Relaxed structures from a DFT study of a free-standing (011) film of 8 cation layers cut from polar orthorhombic (Pca21) Hf0.5Zr0.5O2; polar axis c, Hf and Zr in alternate planes, with 1 × (O replaced by N on the positive face and O replaced by F on the negative face) per 37 Å² cell

They can include metastable forms, forms that only their symmetry keeps from distorting, and reference structures, such as a clean host or a free molecule. Many lattices were held, and may come from another functional. Learned potentials proposed many of the starting structures, and made any amorphous part.

A film (1 F, 8 Hf, 1 N, 30 O and 8 Zr atoms), relaxed in r2SCAN+rVV10:
48
Lattice="5.2481 0 0 0.0182 7.1418 0 0 0 27.3" pbc="T T F"
O 4.064 1.69 7.007
O 1.357 1.778 7.022
O 0.919 5.307 7.238
Hf 0.194 0.105 7.371
O 3.588 4.512 7.474
Zr 5.238 3.377 7.551
Hf 2.728 1.655 8.626
O 3.948 6.964 8.71
Zr 2.438 5.373 8.865
N 1.292 0.126 9.028
O 1.567 3.392 9.181
O 4.387 2.755 9.315
O 3.838 5.131 10.534
Zr 5.051 7.053 10.615
O 1.235 5.384 10.831
O 3.221 1.018 10.855
Hf 0.129 3.591 10.887
O 0.626 1.593 11.437
O 3.979 3.375 12.386
Hf 2.77 5.225 12.393
Zr 2.433 1.723 12.541
O 1.381 3.642 12.648
O 4.518 6.392 12.656
O 1.891 6.879 13.184
O 3.813 1.557 14.169
Zr 5.041 3.415 14.283
Hf 0.133 7.12 14.335
O 3.24 4.595 14.421
O 1.18 1.823 14.452
O 0.61 5.138 14.96
O 3.976 6.899 15.91
Hf 2.733 1.651 15.994
Zr 2.392 5.268 16.101
O 1.338 0.038 16.232
O 4.463 2.849 16.289
O 1.822 3.304 16.758
O 3.771 5.122 17.728
Zr 5.039 6.951 17.73
O 3.271 1.022 17.958
O 1.154 5.368 18.032
Hf 0.034 3.512 18.115
O 0.606 1.51 18.509
Hf 2.647 5.136 19.481
Zr 2.346 1.682 19.578
O 3.82 3.289 19.564
F 4.568 6.221 19.727
O 1.362 3.577 19.828
O 2.196 6.955 20.293

A film (1 F, 8 Hf, 1 N, 30 O and 8 Zr atoms), relaxed in r2SCAN+rVV10:
48
Lattice="5.2481 0 0 0.0182 7.1418 0 0 0 27.3" pbc="T T F"
O 1.392 1.641 7.039
O 4.098 1.649 7.017
O 1.051 5.333 7.188
Hf 0.181 0.052 7.362
O 3.774 4.632 7.414
Zr 0.105 3.341 7.558
Hf 2.767 1.647 8.665
Zr 2.516 5.239 8.801
O 4.039 6.973 8.78
O 1.333 0.07 9.025
N 1.586 3.383 9.134
O 4.356 2.787 9.283
O 3.856 5.121 10.545
Zr 5.046 7.028 10.687
O 3.199 0.993 10.841
Hf 0.179 3.603 10.828
O 1.242 5.434 10.856
O 0.627 1.579 11.405
O 3.983 3.357 12.366
Hf 2.765 5.211 12.381
Zr 2.44 1.731 12.535
O 1.379 3.633 12.628
O 4.502 6.409 12.659
O 1.89 6.88 13.182
O 3.817 1.553 14.162
Zr 5.035 3.413 14.253
Hf 0.146 7.124 14.342
O 1.186 1.828 14.441
O 3.24 4.586 14.411
O 0.613 5.133 14.943
O 3.979 6.894 15.905
Hf 2.739 1.652 15.988
Zr 2.393 5.261 16.09
O 1.339 0.036 16.223
O 4.466 2.846 16.277
O 1.826 3.301 16.754
O 3.77 5.119 17.721
Zr 5.039 6.947 17.726
O 3.272 1.02 17.951
O 1.153 5.364 18.022
Hf 0.033 3.508 18.104
O 0.606 1.507 18.501
Hf 2.645 5.131 19.473
Zr 2.346 1.68 19.571
O 3.82 3.286 19.556
F 4.567 6.218 19.72
O 1.361 3.574 19.821
O 2.196 6.952 20.283

A film (1 F, 8 Hf, 1 N, 30 O and 8 Zr atoms), relaxed in r2SCAN+rVV10:
48
Lattice="5.2481 0 0 0.0182 7.1418 0 0 0 27.3" pbc="T T F"
O 4.157 1.71 6.979
O 1.432 1.746 7.117
O 0.995 5.323 7.3
Hf 0.198 0.098 7.4
O 3.65 4.446 7.46
Zr 0.108 3.371 7.581
Hf 2.859 1.63 8.654
N 4.012 6.95 8.746
Zr 2.576 5.353 8.852
O 1.35 0.135 9.063
O 1.637 3.38 9.231
O 4.455 2.77 9.315
O 3.85 5.089 10.588
Zr 5.031 7.033 10.645
O 1.251 5.41 10.836
O 3.227 1.055 10.876
Hf 0.171 3.594 10.91
O 0.644 1.586 11.427
O 4.004 3.368 12.422
Hf 2.767 5.217 12.421
Zr 2.434 1.72 12.565
O 1.393 3.636 12.67
O 4.492 6.415 12.675
O 1.877 6.877 13.203
O 3.801 1.553 14.203
Zr 5.032 3.409 14.315
O 3.234 4.596 14.449
Hf 0.125 7.119 14.36
O 1.168 1.819 14.477
O 0.604 5.138 14.975
O 3.967 6.894 15.938
Hf 2.721 1.648 16.023
Zr 2.381 5.265 16.127
O 1.326 0.034 16.259
O 4.448 2.848 16.32
O 1.807 3.303 16.779
O 3.758 5.12 17.758
Zr 5.026 6.947 17.758
O 3.258 1.019 17.987
Hf 0.021 3.509 18.145
O 1.141 5.365 18.06
O 0.594 1.508 18.535
Hf 2.634 5.133 19.51
Zr 2.333 1.679 19.607
O 3.808 3.286 19.594
F 4.555 6.219 19.757
O 1.349 3.574 19.857
O 2.183 6.952 20.321
